Relaxed structures: F-43m CdSe(110) on Pnma GdAlO3(001)

3 cells of CdSe(110) on 2 of GdAlO3(001), with [1-1-2] along [010]; the film is strained by −0.3% and −1.1% in the plane and +0.7% along its normal. The learned potential PET-MAD placed the film on the substrate, for up to three pairs of terminations. DFT then relaxed up to 6 Å on each side of the interface, with the rest of the substrate held and the rest of the film rigid, and the same atoms of each slab alone.

The strained slab of F-43m CdSe(110) alone (33 Cd and 33 Se atoms), relaxed in r2SCAN+rVV10:
66
Lattice="0 7.4027 0 -10.5563 0 0 0 0 35.84" pbc="T T F"
Se -7.149 2.143 6.857
Se -3.63 4.61 6.857
Se -0.111 7.078 6.857
Cd -4.69 2.376 7.592
Cd -1.172 4.844 7.592
Cd -8.209 7.312 7.592
Cd -0.891 0.767 9.103
Cd -7.929 3.235 9.103
Cd -4.41 5.702 9.103
Se -3.535 0.789 9.278
Se -0.017 3.257 9.278
Se -7.054 5.724 9.278
Se -7.071 2.049 11.355
Cd -4.428 2.025 11.445
Se -3.553 4.516 11.355
Cd -0.909 4.493 11.445
Cd -7.947 6.96 11.445
Se -0.034 6.984 11.355
Se -3.524 0.777 13.567
Cd -0.883 0.754 13.567
Cd -7.92 3.222 13.567
Se -0.005 3.245 13.567
Se -7.042 5.713 13.567
Cd -4.402 5.689 13.567
Se -7.042 2.011 15.743
Cd -4.402 1.988 15.743
Se -3.524 4.479 15.743
Cd -0.883 4.456 15.743
Cd -7.92 6.923 15.743
Se -0.005 6.946 15.743
Se -3.524 0.777 17.92
Cd -0.883 0.754 17.92
Cd -7.92 3.222 17.92
Se -0.005 3.245 17.92
Se -7.042 5.713 17.92
Cd -4.402 5.689 17.92
Se -7.042 2.011 20.096
Cd -4.402 1.988 20.096
Se -3.524 4.479 20.096
Cd -0.883 4.456 20.096
Cd -7.92 6.923 20.096
Se -0.005 6.946 20.096
Se -3.524 0.777 22.272
Cd -0.883 0.754 22.273
Cd -7.92 3.222 22.273
Se -0.005 3.245 22.272
Se -7.042 5.713 22.272
Cd -4.402 5.689 22.273
Cd -4.437 2.023 24.392
Cd -0.918 4.491 24.392
Cd -7.956 6.958 24.392
Se -7.078 2.047 24.488
Se -3.559 4.514 24.488
Se -0.04 6.982 24.488
Se -3.539 0.79 26.56
Se -0.02 3.257 26.56
Se -7.057 5.725 26.56
Cd -0.896 0.77 26.739
Cd -7.934 3.237 26.739
Cd -4.415 5.705 26.739
Cd -4.696 2.373 28.247
Cd -1.177 4.84 28.247
Cd -8.215 7.308 28.247
Se -7.154 2.139 28.983
Se -3.636 4.607 28.983
Se -0.117 7.075 28.983

The interface (28 Al, 33 Cd, 28 Gd, 84 O and 33 Se atoms), relaxed in r2SCAN+rVV10:
206
Lattice="0 7.4027 0 -10.5563 0 0 0 0 56" pbc="T T F"
O -7.179 0.113 7.319
O -1.9 0.113 7.319
O -8.866 3.63 7.39
O -3.587 3.63 7.39
O -10.421 5.649 7.908
O -5.143 5.649 7.908
Gd -8.101 5.678 8.227
Gd -2.823 5.678 8.227
Gd -7.825 1.985 8.287
Gd -2.547 1.985 8.287
Al -5.619 7.352 8.349
Al -0.341 7.352 8.349
Al -10.371 3.82 8.38
Al -5.092 3.82 8.38
O -5.385 1.842 8.513
O -0.107 1.842 8.513
O -6.785 4.01 9.267
O -1.507 4.01 9.267
O -6.696 6.978 9.703
O -1.418 6.978 9.703
O -9.359 7.168 9.695
O -4.081 7.168 9.695
O -9.482 3.962 9.96
O -4.204 3.962 9.96
O -7.998 1.867 10.515
O -2.72 1.867 10.515
Gd -5.471 5.562 10.909
Gd -0.193 5.562 10.909
Gd -10.332 1.841 10.958
Gd -5.053 1.841 10.958
Al -7.912 3.71 10.95
Al -2.634 3.71 10.95
Al -7.915 7.399 10.958
Al -2.637 7.399 10.958
O -7.837 5.529 11.401
O -2.559 5.529 11.401
O -6.362 3.397 11.997
O -1.084 3.397 11.997
O -6.43 0.362 12.11
O -1.152 0.362 12.11
O -9.069 0.312 12.402
O -3.791 0.312 12.402
O -9.002 3.372 12.478
O -3.724 3.372 12.478
O -10.475 5.552 13.146
O -5.196 5.552 13.146
Al -5.278 0 13.543
Al 0 0 13.543
Gd -7.702 1.851 13.493
Gd -2.424 1.851 13.493
Al -5.278 3.701 13.543
Al 0 3.701 13.543
Gd -8.133 5.552 13.593
Gd -2.854 5.552 13.593
O -5.36 1.851 13.94
O -0.082 1.851 13.94
O -6.787 4.001 14.661
O -1.509 4.001 14.661
O -6.787 7.103 14.661
O -1.509 7.103 14.661
O -9.426 4.001 15.032
O -4.148 4.001 15.032
O -9.426 7.103 15.032
O -4.148 7.103 15.032
O -7.999 1.851 15.754
O -2.721 1.851 15.754
Gd -5.494 5.552 16.101
Gd -0.215 5.552 16.101
Al -7.917 0 16.15
Al -2.639 0 16.15
Gd -10.341 1.851 16.2
Gd -5.063 1.851 16.2
Al -7.917 3.701 16.15
Al -2.639 3.701 16.15
O -7.836 5.552 16.547
O -2.557 5.552 16.547
O -6.408 0.3 17.268
O -1.13 0.3 17.268
O -6.408 3.401 17.268
O -1.13 3.401 17.268
O -9.047 0.3 17.64
O -3.769 0.3 17.64
O -9.047 3.401 17.64
O -3.769 3.401 17.64
O -10.475 5.552 18.361
O -5.196 5.552 18.361
Gd -7.702 1.851 18.708
Gd -2.424 1.851 18.708
Al -5.278 0 18.758
Al 0 0 18.758
Al -5.278 3.701 18.758
Al 0 3.701 18.758
Gd -8.133 5.552 18.807
Gd -2.854 5.552 18.807
O -5.36 1.851 19.154
O -0.082 1.851 19.154
O -6.804 3.986 19.834
O -1.539 4.028 19.869
O -6.736 7.128 19.926
O -1.453 7.111 19.995
O -9.393 7.082 20.16
O -4.105 7.062 20.19
O -9.461 3.971 20.267
O -4.176 3.98 20.306
O -7.971 1.857 20.964
O -2.705 1.864 20.985
Al -7.952 0.012 21.346
Al -7.929 3.679 21.343
Gd -5.491 5.559 21.343
Gd -10.418 1.814 21.411
Gd -5.162 1.875 21.404
Al -2.657 3.704 21.403
Gd -0.187 5.554 21.367
Al -2.681 7.397 21.4
O -7.874 5.54 21.64
O -2.61 5.541 21.856
O -1.123 3.426 22.389
O -6.366 3.518 22.382
O -9.241 0.289 22.598
O -3.928 0.403 22.644
O -6.58 0.199 22.681
O -1.317 0.209 22.83
O -9.06 3.432 22.916
O -3.789 3.42 23.101
O -10.43 5.5 23.732
O -5.261 5.607 23.746
Al -5.126 0.085 23.899
Al -0.139 3.634 23.874
Gd -7.97 5.489 23.872
Al -10.326 0.002 24.011
Al -5.498 3.661 24.022
Gd -2.497 1.771 24.14
Gd -7.914 1.838 24.203
Gd -2.846 5.511 24.162
O -10.537 1.834 24.343
O -5.546 1.8 24.386
O -7.063 3.867 24.899
O -1.581 3.788 24.954
O -8.759 7.192 25.005
O -3.779 0.047 25.153
Se -4.243 3.998 26.596
Se -1.021 6.824 26.604
Cd -4.968 1.401 26.742
Se -7.6 1.737 27.142
Cd -1.642 4.284 27.122
Cd -9.012 6.987 27.205
Cd -5.231 5.183 28.755
Se -4.309 0.26 29.015
Cd -1.717 0.428 28.967
Se -7.859 5.412 28.95
Cd -8.657 2.947 29.145
Se -0.746 2.888 29.075
Cd -5.173 1.595 31.12
Se -4.382 4.111 31.07
Se -0.79 6.593 31.119
Se -7.804 1.619 31.232
Cd -1.751 4.132 31.202
Cd -8.7 6.555 31.162
Se -4.327 0.401 33.322
Cd -1.686 0.378 33.322
Cd -8.724 2.845 33.322
Se -0.808 2.868 33.322
Se -7.846 5.336 33.322
Cd -5.205 5.313 33.322
Se -7.846 1.635 35.498
Cd -5.205 1.611 35.498
Se -4.327 4.102 35.498
Cd -1.686 4.079 35.498
Cd -8.724 6.547 35.498
Se -0.808 6.57 35.498
Se -4.327 0.401 37.674
Cd -1.686 0.378 37.674
Cd -8.724 2.845 37.674
Se -0.808 2.868 37.674
Se -7.846 5.336 37.674
Cd -5.205 5.313 37.674
Se -7.846 1.635 39.851
Cd -5.205 1.611 39.851
Se -4.327 4.102 39.851
Cd -1.686 4.079 39.851
Cd -8.724 6.547 39.851
Se -0.808 6.57 39.851
Se -4.327 0.401 42.027
Cd -1.686 0.378 42.027
Cd -8.724 2.845 42.027
Se -0.808 2.868 42.027
Se -7.846 5.336 42.027
Cd -5.205 5.313 42.027
Cd -5.241 1.647 44.147
Cd -1.722 4.114 44.147
Cd -8.759 6.582 44.147
Se -7.881 1.67 44.242
Se -4.362 4.138 44.242
Se -0.844 6.606 44.242
Se -4.342 0.413 46.315
Se -0.823 2.881 46.315
Se -7.861 5.348 46.315
Cd -1.7 0.393 46.494
Cd -8.737 2.861 46.494
Cd -5.218 5.328 46.494
Cd -5.499 1.996 48.001
Cd -1.981 4.464 48.001
Cd -9.018 6.931 48.001
Se -7.958 1.763 48.738
Se -4.439 4.231 48.738
Se -0.92 6.698 48.738
